Relaxed structures from a DFT study of W substituting for Al at the Σ3 (112)[1-10] symmetric tilt grain boundary in CsCl-type NiAl

They can include metastable forms and reference structures, such as a clean host or a free molecule. Learned potentials proposed many of the starting structures, and made any amorphous part.

A periodic cell (Al63Ni64W), relaxed in r2SCAN:
128
Lattice="11.455 0 0 0 11.455 0 0 0 11.455" pbc="T T T"
Ni 11.453 2.87 0.001
Ni 5.732 5.731 0
Ni 8.588 5.731 -0.001
Ni 5.73 8.587 -0.001
Ni 8.587 8.588 0
Ni 11.452 11.453 0
W 1.431 1.432 1.433
Al 4.317 1.432 1.432
Al 7.159 1.432 1.433
Al 10 1.432 1.433
Al 1.432 4.32 1.433
Al 4.301 4.302 1.432
Al 7.159 4.298 1.433
Al 10.017 4.302 1.434
Al 1.431 7.159 1.433
Al 4.297 7.159 1.432
Al 7.159 7.16 1.433
Al 10.02 7.16 1.434
Al 1.43 9.999 1.432
Al 4.3 10.017 1.432
Al 7.159 10.021 1.432
Al 10.017 10.017 1.433
Ni 2.865 2.865 2.865
Ni 5.737 2.868 2.869
Ni 8.58 2.869 2.869
Ni 11.452 2.867 2.869
Ni 2.868 5.74 2.87
Ni 5.73 5.731 2.865
Ni 8.587 5.732 2.866
Ni 11.449 5.739 2.87
Ni 2.868 8.58 2.87
Ni 5.729 8.588 2.866
Ni 8.585 8.588 2.866
Ni 11.449 8.58 2.87
Ni 2.864 11.449 2.864
Ni 8.579 11.45 2.869
Ni 5.738 11.45 2.869
Ni 11.45 11.453 2.867
Al 1.431 1.431 4.318
Al 4.3 1.43 4.301
Al 7.158 1.431 4.298
Al 10.017 1.432 4.302
Al 1.432 4.301 4.302
Al 4.3 4.301 4.301
Al 7.158 4.3 4.3
Al 10.017 4.302 4.302
Al 1.43 7.159 4.298
Al 4.299 7.159 4.301
Al 7.158 7.16 4.301
Al 10.018 7.16 4.301
Al 1.43 10.017 4.302
Al 4.3 10.019 4.302
Al 7.158 10.019 4.301
Al 10.017 10.017 4.302
Ni 5.73 -0.001 5.731
Ni 8.588 0 5.732
Ni 2.868 2.867 5.738
Ni 5.729 2.865 5.731
Ni 8.587 2.864 5.731
Ni 11.45 2.868 5.739
Ni 2.863 5.73 5.731
Ni 5.726 5.727 5.728
Ni 8.59 5.727 5.729
Ni 11.453 5.73 5.733
Ni 2.864 8.588 5.731
Ni 5.726 8.591 5.728
Ni 8.59 8.592 5.728
Ni 11.453 8.587 5.732
Ni 2.867 11.451 5.739
Ni 11.45 11.451 5.739
Al 1.431 1.432 7.16
Al 4.297 1.431 7.16
Al 7.158 1.432 7.16
Al 10.02 1.433 7.16
Al 1.431 4.297 7.16
Al 4.299 4.3 7.16
Al 7.158 4.3 7.16
Al 10.018 4.299 7.16
Al 1.431 7.159 7.16
Al 4.3 7.159 7.16
Al 7.158 7.159 7.16
Al 10.017 7.16 7.16
Al 1.431 10.022 7.16
Al 4.299 10.02 7.16
Al 7.158 10.019 7.16
Al 10.018 10.019 7.16
Ni 5.73 0 8.589
Ni 2.867 2.868 8.581
Ni 5.729 2.864 8.588
Ni 8.587 2.864 8.589
Ni 11.45 2.868 8.581
Ni 2.864 5.731 8.588
Ni 5.727 5.727 8.592
Ni 8.591 5.727 8.592
Ni 11.453 5.73 8.589
Ni 2.864 8.588 8.587
Ni 5.726 8.592 8.592
Ni 8.591 8.592 8.592
Ni 11.454 8.588 8.588
Ni 2.867 11.45 8.581
Ni 8.588 11.454 8.589
Ni 11.449 11.451 8.582
Al 1.431 1.432 10.003
Al 4.3 1.432 10.019
Al 7.159 1.432 10.022
Al 10.017 1.433 10.019
Al 1.432 4.301 10.019
Al 4.301 4.302 10.019
Al 7.159 4.299 10.02
Al 10.017 4.3 10.018
Al 1.431 7.159 10.022
Al 4.299 7.159 10.02
Al 7.159 7.159 10.019
Al 10.018 7.159 10.019
Al 1.43 10.017 10.018
Al 4.3 10.017 10.018
Al 7.159 10.019 10.02
Al 10.017 10.018 10.019
Ni 2.868 8.58 11.45
Ni 11.449 8.579 11.45
Ni 2.867 2.866 11.453
Ni 5.738 2.869 11.451
Ni 8.579 2.869 11.451
Ni 2.868 5.739 11.45
Ni 11.449 5.739 11.45
Ni 5.738 11.45 11.451
Ni 2.865 11.451 11.451
Ni 8.58 11.45 11.451

A periodic cell (Al87Ni88W), relaxed in r2SCAN with the first 24 atoms held:
176
Lattice="8.0999 4.9602 0 -8.0999 4.9602 0 0 0 25.9508" pbc="T T T"
Al -1.013 0.835 0
Ni -5.063 3.319 0
Ni -1.013 3.319 0
Ni 3.037 3.319 0
Al -5.063 5.794 0
Al -1.012 5.795 0
Al 3.037 5.795 0
Ni -1.012 8.279 0
Al -3.038 2.48 1.306
Al 1.012 2.48 1.306
Ni -7.088 4.926 1.26
Ni -3.038 4.926 1.26
Ni 1.012 4.926 1.26
Ni 5.063 4.926 1.26
Al -3.037 7.44 1.306
Al 1.012 7.44 1.306
Al -3.038 2.48 24.645
Al 1.012 2.48 24.645
Al -3.037 7.44 24.645
Al 1.012 7.44 24.645
Ni -7.088 4.926 24.691
Ni -3.038 4.926 24.691
Ni 1.012 4.926 24.691
Ni 5.063 4.926 24.691
Ni -1.013 1.641 2.353
Al -5.062 4.133 2.381
Al -1.013 4.133 2.385
Al 3.037 4.132 2.381
Ni -5.062 6.603 2.351
Ni -1.013 6.603 2.354
Ni 3.036 6.603 2.351
Al -1.013 9.092 2.381
Al 1.013 0.821 3.556
Ni -3.04 3.316 3.583
Ni 1.014 3.316 3.583
Ni 5.062 3.318 3.578
Al -3.037 5.78 3.56
Al 1.01 5.78 3.56
Al 5.061 5.781 3.556
Ni 1.013 8.277 3.578
Al -1.013 2.478 4.719
Al 3.038 2.475 4.721
Ni -5.064 4.96 4.728
Ni -1.013 4.962 4.741
Ni 3.037 4.96 4.728
Ni 7.087 4.961 4.727
Al -1.013 7.435 4.724
Al 3.036 7.436 4.721
Ni 1.012 1.657 5.876
Al -3.039 4.133 5.907
Al 1.013 4.132 5.908
Al 5.063 4.13 5.902
Ni -3.04 6.619 5.883
Ni 1.014 6.619 5.883
Ni 5.061 6.618 5.876
Al 1.01 9.09 5.902
Al -1.013 0.806 7.054
Ni -5.068 3.274 7.082
Ni -1.013 3.279 7.078
Ni 3.041 3.274 7.083
Al -5.064 5.762 7.057
Al -1.014 5.77 7.074
Al 3.038 5.762 7.057
Ni -1.013 8.246 7.082
Al -3.039 2.459 8.239
Al 1.012 2.458 8.238
Ni -7.089 4.937 8.222
Ni -3.051 4.931 8.238
Ni 1.024 4.931 8.238
Ni 5.063 4.938 8.223
Al -3.037 7.417 8.247
Al 1.01 7.417 8.247
Ni -1.014 1.607 9.379
Al -5.065 4.109 9.409
Al -1.013 4.102 9.389
Al 3.039 4.109 9.41
Ni -5.072 6.573 9.383
Ni -1.014 6.587 9.442
Ni 3.044 6.574 9.383
Al -1.014 9.064 9.4
Al 1.012 0.797 10.582
Ni -3.035 3.28 10.613
Ni 1.009 3.278 10.611
Ni 5.069 3.292 10.632
Al -3.052 5.755 10.592
Al 1.026 5.753 10.592
Al 5.061 5.758 10.583
Ni 1.005 8.252 10.632
Al -1.014 2.415 11.667
Al 3.026 2.449 11.668
Ni -1.013 4.911 11.673
Ni 7.088 4.91 11.69
Ni -5.072 4.96 11.712
Ni 3.046 4.96 11.712
Al 3.047 7.409 11.668
W -1.013 7.371 11.809
Ni 1.011 1.645 12.976
Al -3.037 4.119 12.972
Al 1.011 4.118 12.971
Al 5.055 4.121 12.995
Ni -3.096 6.573 13.001
Ni 1.069 6.571 13
Ni 5.059 6.607 12.978
Al 1.018 9.08 12.996
Ni -5.06 5.04 14.231
Ni 3.033 5.039 14.23
Ni 7.087 5.024 14.203
Ni -1.013 5.08 14.195
Al -1.014 2.529 14.282
Al 3.022 2.528 14.293
Al 3.05 7.488 14.293
Al -1.013 7.51 14.369
Ni -3.032 3.357 15.337
Ni 1.004 3.358 15.338
Al 1.008 0.865 15.367
Ni 5.026 3.376 15.385
Al -3.038 5.823 15.383
Al 1.012 5.823 15.383
Al 5.066 5.825 15.366
Ni 1.047 8.336 15.384
Al -1.013 4.178 16.531
Ni -1.014 1.679 16.561
Al -5.05 4.185 16.553
Al 3.024 4.185 16.553
Ni -5.063 6.646 16.566
Ni -1.013 6.633 16.59
Ni 3.036 6.646 16.565
Al -1.012 9.143 16.553
Al -3.034 2.517 17.706
Al 1.008 2.517 17.706
Ni -7.084 5.003 17.732
Ni -3.028 4.99 17.73
Ni 1.003 4.99 17.73
Ni 5.059 5.002 17.731
Al -3.04 7.477 17.723
Al 1.014 7.477 17.722
Al -1.013 0.854 18.892
Ni -5.058 3.327 18.867
Ni -1.013 3.332 18.872
Ni 3.032 3.327 18.867
Al -5.058 5.814 18.895
Al -1.013 5.812 18.905
Al 3.032 5.814 18.895
Ni -1.012 8.284 18.875
Al 5.059 4.164 20.05
Al 1.016 9.123 20.05
Ni 1.011 1.688 20.065
Al -3.038 4.163 20.051
Al 1.011 4.163 20.051
Ni 5.062 6.648 20.064
Ni -3.038 6.651 20.081
Ni 1.013 6.651 20.08
Al -1.013 2.499 21.23
Al 3.035 2.502 21.231
Ni -5.061 4.987 21.222
Ni -1.013 4.983 21.226
Ni 3.034 4.986 21.223
Ni 7.087 4.982 21.215
Al -1.013 7.461 21.234
Al 3.039 7.462 21.23
Al 1.011 0.836 22.392
Ni -3.037 3.331 22.371
Ni 1.011 3.331 22.371
Ni 5.062 3.334 22.373
Al -3.039 5.796 22.396
Al 1.013 5.796 22.396
Al 5.063 5.797 22.391
Ni 1.014 8.293 22.373
Ni -1.013 1.652 23.599
Al -5.063 4.142 23.569
Al -1.013 4.14 23.571
Al 3.037 4.142 23.57
Ni -5.063 6.612 23.599
Ni -1.012 6.61 23.6
Ni 3.038 6.612 23.599
Al -1.013 9.103 23.568

A periodic cell (Al87Ni88W), relaxed in r2SCAN with the first 24 atoms held:
176
Lattice="8.0999 4.9602 0 -8.0999 4.9602 0 0 0 25.9508" pbc="T T T"
Al -1.013 0.835 0
Ni -5.063 3.319 0
Ni -1.013 3.319 0
Ni 3.037 3.319 0
Al -5.063 5.794 0
Al -1.012 5.795 0
Al 3.037 5.795 0
Ni -1.012 8.279 0
Al -3.038 2.48 1.306
Al 1.012 2.48 1.306
Ni -7.088 4.926 1.26
Ni -3.038 4.926 1.26
Ni 1.012 4.926 1.26
Ni 5.063 4.926 1.26
Al -3.037 7.44 1.306
Al 1.012 7.44 1.306
Al -3.038 2.48 24.645
Al 1.012 2.48 24.645
Al -3.037 7.44 24.645
Al 1.012 7.44 24.645
Ni -7.088 4.926 24.691
Ni -3.038 4.926 24.691
Ni 1.012 4.926 24.691
Ni 5.063 4.926 24.691
Ni -5.063 6.607 2.349
Ni -1.013 6.606 2.349
Ni -1.013 1.646 2.35
Al -5.062 4.137 2.382
Al -1.014 4.137 2.382
Al 3.038 4.137 2.38
Ni 3.037 6.607 2.35
Al -1.013 9.097 2.38
Al 1.013 0.83 3.556
Ni -3.038 3.323 3.581
Ni 1.013 3.327 3.579
Ni 5.062 3.325 3.577
Al -3.038 5.787 3.557
Al 1.011 5.789 3.556
Al 5.062 5.788 3.559
Ni 1.012 8.288 3.579
Al -1.014 2.488 4.719
Al 3.038 2.487 4.718
Ni -5.063 4.97 4.731
Ni -1.013 4.97 4.731
Ni 3.034 4.972 4.726
Ni 7.09 4.972 4.726
Al -1.014 7.447 4.718
Al 3.038 7.448 4.719
Ni 1.011 1.675 5.874
Al -3.038 4.144 5.904
Al 1.01 4.147 5.902
Al 5.062 4.143 5.9
Ni -3.038 6.63 5.876
Ni 1.012 6.636 5.874
Ni 5.062 6.629 5.883
Al 1.015 9.108 5.902
Al -1.012 0.829 7.052
Ni -5.064 3.301 7.082
Ni -1.012 3.302 7.082
Ni 3.027 3.301 7.078
Al -5.064 5.789 7.056
Al -1.012 5.789 7.056
Al 3.036 5.79 7.053
Ni -1.003 8.261 7.077
Al -3.038 2.488 8.243
Al 1.012 2.483 8.238
Ni -7.088 4.962 8.229
Ni -3.037 4.964 8.228
Ni 1.012 4.963 8.229
Ni 5.062 4.971 8.218
Al -3.038 7.443 8.222
Al 1.012 7.444 8.238
Ni -1.004 1.651 9.379
Al -5.065 4.143 9.403
Al -1.011 4.143 9.402
Al 3.031 4.146 9.396
Ni -5.074 6.605 9.388
Ni -1.002 6.604 9.388
Ni 3.027 6.612 9.379
Al -1.007 9.105 9.395
Al 1.017 0.826 10.588
Ni -3.038 3.335 10.607
Ni 1.011 3.309 10.608
Ni 5.062 3.367 10.553
Al -3.038 5.8 10.572
Al 1.007 5.785 10.589
Al 5.061 5.809 10.568
Ni 1.012 8.269 10.608
Al -1.014 2.487 11.66
Al 3.045 2.486 11.672
Ni -5.059 4.993 11.706
Ni -1.017 4.99 11.704
Ni 3.064 4.992 11.724
Ni 7.06 4.991 11.722
Al -1.022 7.445 11.673
Al 3.037 7.448 11.66
Ni 0.998 1.637 12.974
Al -3.039 4.109 12.975
Al 1.007 4.123 12.975
W 5.061 4.062 12.975
Ni -3.039 6.569 12.975
Ni 1.023 6.597 12.973
Ni 5.061 6.569 12.975
Al 1.016 9.083 12.975
Ni -5.06 4.989 14.243
Ni -1.018 4.99 14.243
Ni 3.063 4.989 14.228
Ni 7.06 4.99 14.226
Al -1.015 2.486 14.29
Al 3.045 2.483 14.277
Al -1.023 7.444 14.277
Al 3.036 7.445 14.29
Ni -3.04 3.334 15.343
Ni 1.01 3.308 15.342
Ni 1.011 8.268 15.341
Al 1.016 0.824 15.361
Ni 5.061 3.365 15.396
Al -3.039 5.799 15.378
Al 1.006 5.785 15.361
Al 5.062 5.808 15.381
Al -5.066 4.142 16.547
Al -1.012 4.143 16.547
Ni -1.005 1.651 16.572
Al 3.031 4.144 16.555
Ni -5.076 6.603 16.563
Ni -1.003 6.604 16.562
Ni 3.026 6.61 16.571
Al -1.008 9.105 16.554
Al -3.039 2.487 17.707
Al 1.011 2.483 17.712
Ni -7.088 4.962 17.722
Ni -3.039 4.963 17.722
Ni 1.012 4.962 17.721
Ni 5.062 4.97 17.731
Al -3.038 7.442 17.727
Al 1.011 7.443 17.712
Al -1.013 0.829 18.898
Ni -5.064 3.301 18.868
Ni -1.012 3.301 18.868
Ni 3.027 3.3 18.873
Al -5.064 5.788 18.894
Al -1.013 5.789 18.894
Al 3.036 5.789 18.898
Ni -1.003 8.26 18.872
Al -3.039 4.144 20.047
Al 1.009 4.147 20.048
Al 5.062 4.142 20.05
Al 1.014 9.107 20.048
Ni 1.011 1.674 20.076
Ni -3.039 6.629 20.074
Ni 1.012 6.635 20.076
Ni 5.062 6.628 20.067
Al -1.014 2.486 21.232
Al 3.038 2.486 21.233
Ni -5.063 4.97 21.219
Ni -1.014 4.969 21.219
Ni 3.033 4.971 21.223
Ni 7.09 4.971 21.223
Al -1.014 7.446 21.232
Al 3.037 7.447 21.232
Al 1.013 0.829 22.395
Ni -3.038 3.322 22.37
Ni 1.012 3.327 22.372
Ni 5.062 3.324 22.373
Al -3.038 5.787 22.394
Al 1.011 5.789 22.394
Al 5.062 5.787 22.392
Ni 1.011 8.287 22.372
Ni -1.013 1.647 23.601
Al -5.063 4.137 23.569
Al -1.014 4.137 23.569
Al 3.037 4.137 23.571
Ni -5.063 6.607 23.602
Ni -1.013 6.606 23.601
Ni 3.037 6.607 23.6
Al -1.013 9.097 23.57

A periodic cell (Al87Ni88W), relaxed in r2SCAN with the first 24 atoms held:
176
Lattice="8.0999 4.9602 0 -8.0999 4.9602 0 0 0 25.9508" pbc="T T T"
Al -1.013 0.835 0
Ni -5.063 3.319 0
Ni -1.013 3.319 0
Ni 3.037 3.319 0
Al -5.063 5.794 0
Al -1.012 5.795 0
Al 3.037 5.795 0
Ni -1.012 8.279 0
Al -3.038 2.48 1.306
Al 1.012 2.48 1.306
Ni -7.088 4.926 1.26
Ni -3.038 4.926 1.26
Ni 1.012 4.926 1.26
Ni 5.063 4.926 1.26
Al -3.037 7.44 1.306
Al 1.012 7.44 1.306
Al -3.038 2.48 24.645
Al 1.012 2.48 24.645
Al -3.037 7.44 24.645
Al 1.012 7.44 24.645
Ni -7.088 4.926 24.691
Ni -3.038 4.926 24.691
Ni 1.012 4.926 24.691
Ni 5.063 4.926 24.691
Ni -1.012 1.646 2.355
Al -5.062 4.138 2.381
Al -1.014 4.138 2.382
Al 3.038 4.138 2.378
Ni -5.063 6.607 2.351
Ni -1.013 6.607 2.351
Ni 3.036 6.606 2.355
Al -1.013 9.098 2.379
Al 1.012 0.832 3.557
Ni -3.038 3.331 3.584
Ni 1.015 3.329 3.577
Ni 5.062 3.331 3.578
Al -3.038 5.793 3.56
Al 1.012 5.793 3.557
Al 5.062 5.795 3.556
Ni 1.01 8.29 3.577
Al -1.012 2.497 4.72
Al 3.039 2.496 4.719
Ni -5.067 4.981 4.729
Ni -1.009 4.981 4.729
Ni 3.037 4.98 4.725
Ni 7.086 4.98 4.725
Al -1.015 7.456 4.719
Al 3.036 7.457 4.72
Ni 1.014 1.679 5.873
Al -3.038 4.157 5.91
Al 1.014 4.151 5.902
Al 5.062 4.155 5.905
Ni 1.01 6.639 5.872
Ni 5.062 6.642 5.876
Ni -3.038 6.65 5.878
Al 1.011 9.111 5.902
Al -1.013 0.837 7.053
Ni -5.073 3.305 7.079
Ni -1.003 3.305 7.079
Ni 3.036 3.315 7.078
Al -5.064 5.796 7.058
Al -1.012 5.796 7.057
Al 3.036 5.797 7.054
Ni -1.012 8.275 7.078
Al -3.038 2.496 8.237
Al 1.011 2.49 8.242
Ni -7.097 4.965 8.228
Ni 1.021 4.964 8.228
Ni 5.062 4.978 8.228
Al -3.039 7.465 8.247
Al 1.013 7.451 8.242
Ni -3.038 4.99 8.268
Ni -1.013 1.64 9.385
Al -5.076 4.134 9.4
Al -1 4.132 9.4
Al 3.037 4.146 9.411
Ni -5.071 6.602 9.4
Ni -1.006 6.602 9.4
Ni 3.036 6.602 9.386
Al -1.012 9.105 9.41
Al 1.001 0.837 10.588
Ni -3.038 3.323 10.621
Ni 1.009 3.331 10.62
Ni 5.062 3.335 10.648
W -3.038 5.802 10.63
Al 1.023 5.798 10.589
Al 5.062 5.801 10.588
Ni 1.015 8.291 10.621
Al -1.009 2.489 11.671
Al 3.01 2.511 11.685
Ni -5.075 5.001 11.716
Ni -1 5.001 11.714
Ni 3.038 5.016 11.721
Ni 7.087 5.014 11.72
Al 3.033 7.45 11.672
Al -0.987 7.469 11.685
Ni 0.997 1.645 12.986
Al -3.037 4.13 12.989
Al 1.021 4.128 12.989
Al 5.062 4.157 12.989
Ni -3.039 6.643 12.994
Ni 1.025 6.605 12.986
Ni 5.061 6.616 12.981
Al 1.002 9.088 12.989
Ni -5.061 5.01 14.235
Ni -1.015 5.01 14.235
Ni 3.038 4.996 14.243
Ni 7.085 4.996 14.242
Al -1.012 2.487 14.285
Al 3.023 2.493 14.301
Al 3.035 7.446 14.285
Al -1.001 7.453 14.301
Ni -3.038 3.327 15.328
Ni 5.062 3.319 15.323
Al 1.01 0.822 15.366
Ni 1.01 3.31 15.352
Al -3.038 5.792 15.375
Al 1.013 5.782 15.367
Al 5.062 5.795 15.368
Ni 1.013 8.27 15.353
Al -5.06 4.139 16.542
Al -1.016 4.139 16.542
Al 3.038 4.139 16.546
Al -1.014 9.099 16.546
Ni -1.013 1.645 16.561
Ni -5.067 6.598 16.566
Ni -1.01 6.598 16.566
Ni 3.037 6.605 16.56
Al -3.038 2.485 17.705
Al 1.011 2.48 17.711
Ni -7.087 4.956 17.718
Ni -3.038 4.965 17.717
Ni 1.012 4.955 17.718
Ni 5.062 4.958 17.712
Al -3.038 7.445 17.705
Al 1.012 7.44 17.711
Al -1.015 0.825 18.89
Ni -5.062 3.296 18.866
Ni -1.013 3.296 18.866
Ni 3.036 3.298 18.868
Al -5.062 5.784 18.893
Al -1.013 5.784 18.892
Al 3.038 5.785 18.89
Ni -1.011 8.258 18.868
Al -3.038 4.146 20.044
Al 1.012 4.144 20.045
Al 5.062 4.146 20.043
Al 1.012 9.104 20.045
Ni 1.012 1.67 20.073
Ni -3.038 6.635 20.071
Ni 1.011 6.631 20.072
Ni 5.062 6.634 20.073
Al -1.013 2.487 21.229
Al 3.037 2.487 21.229
Ni -5.064 4.971 21.221
Ni -1.013 4.971 21.22
Ni 3.037 4.972 21.22
Ni 7.086 4.973 21.22
Al -1.012 7.447 21.229
Al 3.037 7.447 21.229
Al 1.012 0.827 22.393
Ni -3.038 3.325 22.37
Ni 1.012 3.324 22.371
Ni 5.063 3.325 22.369
Al -3.038 5.788 22.392
Al 1.012 5.788 22.393
Al 5.062 5.788 22.393
Ni 1.012 8.284 22.371
Ni -1.013 1.645 23.598
Al -5.063 4.137 23.569
Al -1.013 4.137 23.569
Al 3.037 4.136 23.568
Ni -5.063 6.607 23.598
Ni -1.012 6.606 23.598
Ni 3.037 6.605 23.598
Al -1.013 9.097 23.568

A periodic cell (Al87Ni88W), relaxed in r2SCAN with the first 24 atoms held:
176
Lattice="8.0999 4.9602 0 -8.0999 4.9602 0 0 0 25.9508" pbc="T T T"
Al -1.013 0.835 0
Ni -5.063 3.319 0
Ni -1.013 3.319 0
Ni 3.037 3.319 0
Al -5.063 5.794 0
Al -1.012 5.795 0
Al 3.037 5.795 0
Ni -1.012 8.279 0
Al -3.038 2.48 1.306
Al 1.012 2.48 1.306
Ni -7.088 4.926 1.26
Ni -3.038 4.926 1.26
Ni 1.012 4.926 1.26
Ni 5.063 4.926 1.26
Al -3.037 7.44 1.306
Al 1.012 7.44 1.306
Al -3.038 2.48 24.645
Al 1.012 2.48 24.645
Al -3.037 7.44 24.645
Al 1.012 7.44 24.645
Ni -7.088 4.926 24.691
Ni -3.038 4.926 24.691
Ni 1.012 4.926 24.691
Ni 5.063 4.926 24.691
Ni -5.064 6.607 2.349
Ni 3.038 6.607 2.349
Ni -1.014 1.647 2.35
Al -5.062 4.138 2.38
Al -1.013 4.137 2.378
Al 3.037 4.137 2.38
Ni -1.013 6.604 2.356
Al -1.013 9.097 2.381
Al 1.01 0.832 3.556
Ni -3.038 3.328 3.577
Ni 1.012 3.328 3.577
Ni 5.057 3.331 3.579
Al -3.04 5.792 3.556
Al 1.014 5.792 3.556
Al 5.063 5.792 3.557
Ni 1.018 8.291 3.579
Al -1.013 2.491 4.721
Al 3.036 2.488 4.72
Ni -5.064 4.973 4.725
Ni -1.013 4.975 4.724
Ni 3.036 4.973 4.726
Ni 7.086 4.979 4.722
Al -1.014 7.45 4.717
Al 3.038 7.448 4.72
Ni 1.014 1.678 5.874
Al -3.039 4.149 5.902
Al 1.012 4.148 5.902
Al 5.059 4.147 5.904
Ni -3.047 6.632 5.873
Ni 1.019 6.632 5.872
Ni 5.058 6.64 5.874
Al 1.014 9.107 5.903
Al -1.015 0.838 7.047
Ni -5.055 3.296 7.085
Ni -1.014 3.309 7.08
Ni 3.028 3.296 7.085
Al -5.06 5.786 7.06
Al -1.013 5.784 7.057
Al 3.033 5.786 7.06
Ni -1.013 8.253 7.092
Al -3.041 2.483 8.248
Al 1.013 2.482 8.248
Ni -3.042 4.949 8.236
Ni 1.015 4.947 8.235
Ni -7.098 4.96 8.24
Ni 5.071 4.961 8.241
Al -3.053 7.43 8.245
Al 1.026 7.429 8.245
Ni -1.014 1.646 9.404
Al -5.064 4.132 9.418
Al -1.014 4.133 9.412
Al 3.037 4.132 9.418
Ni -5.065 6.595 9.397
Ni -1.013 6.595 9.397
Ni 3.037 6.595 9.396
W -1.014 9.096 9.428
Al 1.027 0.833 10.608
Ni -3.04 3.324 10.635
Ni 1.013 3.322 10.634
Ni 5.068 3.31 10.647
Al -3.043 5.781 10.599
Al 1.017 5.78 10.599
Al 5.045 5.795 10.608
Ni 1.005 8.268 10.646
Al -1.014 2.477 11.685
Al 3.03 2.476 11.681
Ni -5.055 4.992 11.728
Ni -1.013 4.968 11.716
Ni 3.03 4.992 11.728
Ni 7.087 4.979 11.724
Al -1.013 7.402 11.705
Al 3.042 7.436 11.68
Ni 1.024 1.652 12.994
Al -3.037 4.133 12.989
Al 1.009 4.133 12.989
Al 5.06 4.135 12.999
Ni -3.048 6.606 12.996
Ni 1.017 6.606 12.996
Ni 5.046 6.613 12.993
Al 1.013 9.095 12.998
Ni -5.062 5.022 14.241
Ni -1.014 5.015 14.244
Ni 3.034 5.022 14.24
Al -1.014 2.496 14.293
Al 3.034 2.504 14.294
Ni 7.086 5.014 14.267
Al -1.014 7.462 14.304
Al 3.037 7.465 14.294
Ni -3.038 3.33 15.341
Ni 1.01 3.33 15.34
Ni 5.056 3.331 15.347
Ni 1.016 8.291 15.346
Al 1.014 0.841 15.376
Al -3.038 5.8 15.373
Al 1.01 5.8 15.373
Al 5.059 5.802 15.376
Al -1.014 4.146 16.546
Al -5.062 4.153 16.546
Al 3.034 4.153 16.546
Ni -1.014 1.647 16.568
Ni -5.059 6.617 16.567
Ni -1.014 6.606 16.571
Ni 3.031 6.617 16.566
Al -1.013 9.106 16.554
Al -3.04 2.489 17.711
Al 1.013 2.488 17.711
Ni -7.087 4.964 17.723
Ni -3.037 4.964 17.719
Ni 1.011 4.964 17.719
Ni 5.062 4.965 17.722
Al -3.038 7.448 17.714
Al 1.01 7.449 17.713
Al -1.013 0.829 18.895
Ni -5.064 3.306 18.865
Ni -1.013 3.301 18.865
Ni 3.037 3.306 18.865
Al -5.062 5.792 18.894
Al -1.014 5.789 18.896
Al 3.036 5.793 18.894
Ni -1.013 8.261 18.871
Al -3.039 4.15 20.046
Al 1.012 4.149 20.046
Al 5.061 4.15 20.048
Al 1.012 9.11 20.048
Ni 1.011 1.677 20.075
Ni -3.038 6.639 20.077
Ni 1.01 6.638 20.077
Ni 5.062 6.637 20.075
Al -1.013 2.491 21.23
Al 3.037 2.492 21.23
Ni -5.063 4.976 21.221
Ni -1.014 4.975 21.222
Ni 3.036 4.976 21.221
Ni 7.087 4.976 21.222
Al -1.013 7.451 21.232
Al 3.037 7.452 21.23
Al 1.013 0.83 22.394
Ni -3.038 3.327 22.371
Ni 1.012 3.327 22.371
Ni 5.062 3.327 22.372
Al -3.038 5.79 22.394
Al 1.012 5.79 22.394
Al 5.061 5.79 22.393
Ni 1.012 8.287 22.372
Ni -1.013 1.646 23.599
Al -5.063 4.138 23.569
Al -1.013 4.137 23.57
Al 3.037 4.138 23.569
Ni -5.063 6.607 23.599
Ni -1.013 6.607 23.6
Ni 3.037 6.607 23.598
Al -1.013 9.098 23.569
